Relaxed structures: P63/mmc BN(0001) on F-43m BeS(111)B

7 cells of BN(0001) on 4 of BeS(111)B, with [1-540] along [10-1]; the film is strained by +3.9% and +3.9% in the plane and +0.4% along its normal. The learned potential PET-MAD placed the film on the substrate, for up to three pairs of terminations. DFT then relaxed up to 6 Å on each side of the interface, with the rest of the substrate held and the rest of the film rigid, and the same atoms of each slab alone.

The interface (42 B, 32 Be, 42 N and 32 S atoms), relaxed in r2SCAN+rVV10:
148
Lattice="6.8798 0 0 -3.4399 5.9581 0 0 0 53.76" pbc="T T F"
Be 1.721 1.104 6.977
Be 0.097 3.919 6.976
Be 3.347 3.92 6.977
S -0.061 1.952 7.063
S 3.503 1.951 7.062
S -1.717 4.966 7.083
S 1.722 5.04 7.062
Be -0.001 1.982 9.165
Be 3.446 1.982 9.164
Be 1.723 4.965 9.164
Be -1.718 4.963 9.253
S -0.001 0.001 9.898
S 3.446 0 9.897
S 1.723 2.977 9.903
S 5.162 2.973 9.898
Be 0 0 11.997
Be 3.44 0 11.997
Be -1.72 2.979 11.997
Be 1.72 2.979 11.997
S 1.72 0.993 12.699
S 5.16 0.993 12.699
S 0 3.972 12.699
S 3.44 3.972 12.699
Be 1.72 0.993 14.806
Be 5.16 0.993 14.806
Be 0 3.972 14.806
Be 3.44 3.972 14.806
S 0 1.986 15.508
S 3.44 1.986 15.508
S -1.72 4.965 15.508
S 1.72 4.965 15.508
Be 0 1.986 17.614
Be 3.44 1.986 17.614
Be -1.72 4.965 17.614
Be 1.72 4.965 17.614
S 0 0 18.316
S 3.44 0 18.316
S -1.72 2.979 18.316
S 1.72 2.979 18.316
Be 0 0 20.423
Be 3.44 0 20.423
Be -1.72 2.979 20.423
Be 1.72 2.979 20.423
S 1.72 0.993 21.125
S 5.16 0.993 21.125
S 0 3.972 21.125
S 3.44 3.972 21.125
Be 1.727 0.992 23.236
Be 5.156 0.995 23.237
Be 0.001 3.969 23.218
Be 3.441 3.96 23.237
S 0.004 1.985 23.902
S -1.719 4.959 23.901
S 1.72 4.963 23.901
S 3.439 1.981 24.04
Be 0.004 1.901 25.98
Be -1.784 5 25.98
Be 1.795 5.007 25.98
Be 3.446 1.985 26.193
S -1.632 3.015 26.792
S 1.649 3.029 26.785
S -0.003 5.868 26.79
S -3.432 5.955 26.761
Be 0.007 3.972 27.756
N 0.008 3.973 29.689
B -1.002 2.812 29.889
B 1.519 3.68 29.887
B -0.492 5.429 29.887
B 5.414 0.284 29.95
N 3.942 0.572 29.991
B 0.991 1.139 29.952
N -0.485 1.421 29.956
B 3.449 1.987 30.002
N 1.977 2.269 29.994
N 4.427 3.123 29.995
B 3.942 4.542 29.952
N 2.467 4.821 29.956
N -1.954 5.679 29.96
N 5.42 0.294 33.223
B 3.945 0.576 33.222
N 0.997 1.144 33.223
B -0.476 1.427 33.221
N 3.455 1.995 33.225
B 1.981 2.278 33.224
N -0.967 2.846 33.219
B 4.437 3.13 33.222
N 1.489 3.697 33.225
B 0.015 3.981 33.23
N 3.945 4.548 33.224
B 2.471 4.834 33.224
N -0.478 5.398 33.224
B -1.952 5.683 33.225
B 5.418 0.292 36.475
N 3.944 0.575 36.475
B 0.995 1.143 36.475
N -0.479 1.427 36.475
B 3.452 1.994 36.475
N 1.978 2.278 36.475
B -0.97 2.845 36.475
N 4.435 3.129 36.475
B 1.487 3.696 36.475
N 0.012 3.98 36.475
B 3.944 4.548 36.475
N 2.47 4.831 36.475
B -0.479 5.399 36.475
N -1.953 5.682 36.475
N 5.418 0.292 39.723
B 3.944 0.575 39.723
N 0.995 1.143 39.723
B -0.479 1.427 39.723
N 3.452 1.994 39.723
B 1.978 2.278 39.723
N -0.97 2.845 39.723
B 4.435 3.129 39.723
N 1.487 3.696 39.723
B 0.012 3.98 39.723
N 3.944 4.548 39.723
B 2.47 4.831 39.723
N -0.479 5.399 39.723
B -1.953 5.682 39.723
B 5.42 0.287 43.14
N 3.946 0.57 43.139
B 0.998 1.138 43.14
N -0.476 1.421 43.139
B 3.455 1.989 43.14
N 1.981 2.272 43.139
B -0.968 2.841 43.14
N 4.438 3.124 43.139
B 1.489 3.692 43.14
N 0.015 3.975 43.139
B 3.946 4.543 43.14
N 2.472 4.826 43.139
B -0.477 5.394 43.14
N -1.951 5.677 43.139
N 5.427 0.292 46.561
B 3.953 0.576 46.559
N 1.004 1.143 46.561
B -0.47 1.427 46.559
N 3.461 1.994 46.561
B 1.987 2.278 46.559
N -0.962 2.845 46.561
B 4.444 3.129 46.559
N 1.495 3.697 46.561
B 0.021 3.98 46.559
N 3.952 4.548 46.561
B 2.479 4.832 46.559
N -0.47 5.399 46.561
B -1.944 5.683 46.559

The strained slab of P63/mmc BN(0001) alone (42 B and 42 N atoms), relaxed in r2SCAN+rVV10:
84
Lattice="6.8798 0 0 -3.4399 5.9581 0 0 0 30.24" pbc="T T F"
B 5.43 0.287 6.668
N 3.955 0.571 6.666
B 1.007 1.138 6.668
N -0.468 1.422 6.666
B 3.464 1.989 6.668
N 1.989 2.273 6.666
B -0.959 2.84 6.668
N 4.446 3.124 6.666
B 1.498 3.691 6.668
N 0.023 3.975 6.666
B 3.955 4.542 6.668
N 2.48 4.826 6.666
B -0.467 5.394 6.668
N -1.942 5.677 6.666
N 5.424 0.291 10.065
B 3.951 0.575 10.065
N 1.002 1.142 10.065
B -0.472 1.426 10.065
N 3.459 1.993 10.065
B 1.985 2.277 10.065
N -0.964 2.845 10.065
B 4.442 3.129 10.065
N 1.493 3.696 10.065
B 0.019 3.98 10.065
N 3.95 4.547 10.065
B 2.476 4.831 10.065
N -0.473 5.398 10.065
B -1.946 5.682 10.065
B 5.418 0.29 13.488
N 3.943 0.574 13.488
B 0.995 1.142 13.488
N -0.479 1.425 13.488
B 3.452 1.993 13.488
N 1.978 2.277 13.488
B -0.971 2.844 13.488
N 4.435 3.128 13.488
B 1.486 3.695 13.488
N 0.012 3.979 13.488
B 3.943 4.546 13.488
N 2.469 4.83 13.488
B -0.479 5.397 13.488
N -1.954 5.681 13.488
N 5.418 0.29 16.736
B 3.943 0.574 16.736
N 0.995 1.142 16.736
B -0.479 1.425 16.736
N 3.452 1.993 16.736
B 1.978 2.277 16.736
N -0.971 2.844 16.736
B 4.435 3.128 16.736
N 1.486 3.695 16.736
B 0.012 3.979 16.736
N 3.943 4.546 16.736
B 2.469 4.83 16.736
N -0.479 5.397 16.736
B -1.954 5.681 16.736
B 5.42 0.286 20.153
N 3.946 0.569 20.153
B 0.997 1.137 20.153
N -0.477 1.42 20.153
B 3.454 1.988 20.153
N 1.98 2.271 20.153
B -0.968 2.839 20.153
N 4.437 3.123 20.153
B 1.489 3.69 20.153
N 0.015 3.974 20.153
B 3.946 4.542 20.153
N 2.472 4.825 20.153
B -0.477 5.393 20.153
N -1.951 5.676 20.153
N 5.426 0.291 23.574
B 3.952 0.575 23.573
N 1.004 1.142 23.574
B -0.47 1.426 23.573
N 3.461 1.993 23.574
B 1.987 2.277 23.573
N -0.962 2.844 23.574
B 4.444 3.128 23.573
N 1.495 3.695 23.574
B 0.021 3.979 23.573
N 3.952 4.546 23.574
B 2.478 4.83 23.573
N -0.471 5.398 23.574
B -1.945 5.681 23.573

The interface (42 B, 32 Be, 42 N and 32 S atoms), relaxed in r2SCAN+rVV10:
148
Lattice="6.8798 0 0 -3.4399 5.9581 0 0 0 56" pbc="T T F"
S 3.459 2.033 6.577
Be 3.447 1.997 8.451
Be 0.004 2.036 9.178
Be -1.67 4.938 9.179
Be 1.678 4.935 9.177
S 3.445 0.038 9.449
S -3.435 5.955 9.392
S 1.755 2.959 9.462
S 5.135 2.96 9.46
Be -1.714 2.978 11.611
Be 1.723 2.978 11.611
Be -3.437 5.956 11.63
Be 0.004 5.957 11.606
S 1.722 0.99 12.269
S 5.165 0.99 12.268
S 0.005 3.972 12.28
S 3.444 3.972 12.27
Be 1.72 0.993 14.395
Be 5.16 0.993 14.395
Be 0 3.972 14.395
Be 3.44 3.972 14.395
S 0 1.986 15.097
S 3.44 1.986 15.097
S -1.72 4.965 15.097
S 1.72 4.965 15.097
Be 0 1.986 17.203
Be 3.44 1.986 17.203
Be -1.72 4.965 17.203
Be 1.72 4.965 17.203
S 0 0 17.906
S 3.44 0 17.906
S -1.72 2.979 17.906
S 1.72 2.979 17.906
Be 0 0 20.012
Be 3.44 0 20.012
Be -1.72 2.979 20.012
Be 1.72 2.979 20.012
S 1.72 0.993 20.714
S 5.16 0.993 20.714
S 0 3.972 20.714
S 3.44 3.972 20.714
Be 1.72 0.993 22.821
Be 5.16 0.993 22.821
Be 0 3.972 22.821
Be 3.44 3.972 22.821
S 0 1.986 23.523
S 3.44 1.986 23.523
S -1.72 4.965 23.523
S 1.72 4.965 23.523
Be 0.002 1.967 25.635
Be 3.44 1.984 25.624
Be -1.742 4.976 25.635
Be 1.735 4.973 25.635
S 6.874 0.001 26.308
S -1.702 2.988 26.331
S 1.705 2.988 26.338
S -0.002 5.936 26.332
Be 3.443 0.427 28.369
Be 2.096 2.757 28.373
Be 4.788 2.76 28.365
Be 3.442 5.953 28.421
S 1.704 0.974 29.201
S 5.182 0.982 29.198
S 3.443 3.987 29.201
B 5.759 0.003 32.608
N 4.284 0.285 32.607
B 1.339 0.854 32.596
N -0.135 1.137 32.597
B 3.795 1.704 32.603
N 2.322 1.99 32.606
B -0.63 2.554 32.595
N 4.777 2.839 32.599
B 1.833 3.407 32.602
N 0.356 3.688 32.586
B 4.285 4.258 32.602
N 2.811 4.544 32.614
B -0.137 5.109 32.6
N -1.611 5.392 32.596
B 4.296 0.273 35.884
N 1.345 0.84 35.886
B -0.13 1.123 35.885
N 3.804 1.691 35.886
B 2.329 1.973 35.884
N -0.621 2.541 35.885
B 4.785 2.826 35.886
N 1.838 3.392 35.886
B 0.363 3.677 35.886
N 4.295 4.244 35.885
B 2.821 4.528 35.885
N -0.128 5.096 35.885
B -1.602 5.379 35.884
N 2.329 5.946 35.886
N 4.296 0.268 39.137
B 1.347 0.836 39.137
N -0.127 1.119 39.137
B 3.804 1.687 39.137
N 2.33 1.971 39.137
B -0.619 2.538 39.137
N 4.787 2.822 39.137
B 1.839 3.389 39.137
N 0.364 3.673 39.137
B 4.296 4.24 39.137
N 2.821 4.524 39.137
B -0.127 5.091 39.137
N -1.601 5.375 39.137
B 2.33 5.943 39.137
B 4.296 0.268 42.386
N 1.347 0.836 42.386
B -0.127 1.119 42.386
N 3.804 1.687 42.386
B 2.33 1.971 42.386
N -0.619 2.538 42.386
B 4.787 2.822 42.386
N 1.839 3.389 42.386
B 0.364 3.673 42.386
N 4.296 4.24 42.386
B 2.821 4.524 42.386
N -0.127 5.091 42.386
B -1.601 5.375 42.386
N 2.33 5.943 42.386
N 4.298 0.263 45.802
B 1.349 0.831 45.802
N -0.125 1.114 45.802
B 3.807 1.682 45.802
N 2.332 1.965 45.802
B -0.616 2.533 45.802
N 4.789 2.817 45.802
B 1.841 3.384 45.802
N 0.367 3.668 45.802
B 4.298 4.236 45.802
N 2.824 4.519 45.802
B -0.125 5.087 45.802
N -1.599 5.37 45.802
B 2.332 5.938 45.802
B 4.305 0.269 49.222
N 1.356 0.836 49.224
B -0.118 1.12 49.222
N 3.813 1.687 49.224
B 2.339 1.971 49.222
N -0.61 2.538 49.224
B 4.796 2.822 49.222
N 1.847 3.389 49.224
B 0.373 3.673 49.222
N 4.304 4.24 49.224
B 2.83 4.524 49.222
N -0.119 5.092 49.224
B -1.592 5.375 49.222
N 2.339 5.943 49.224
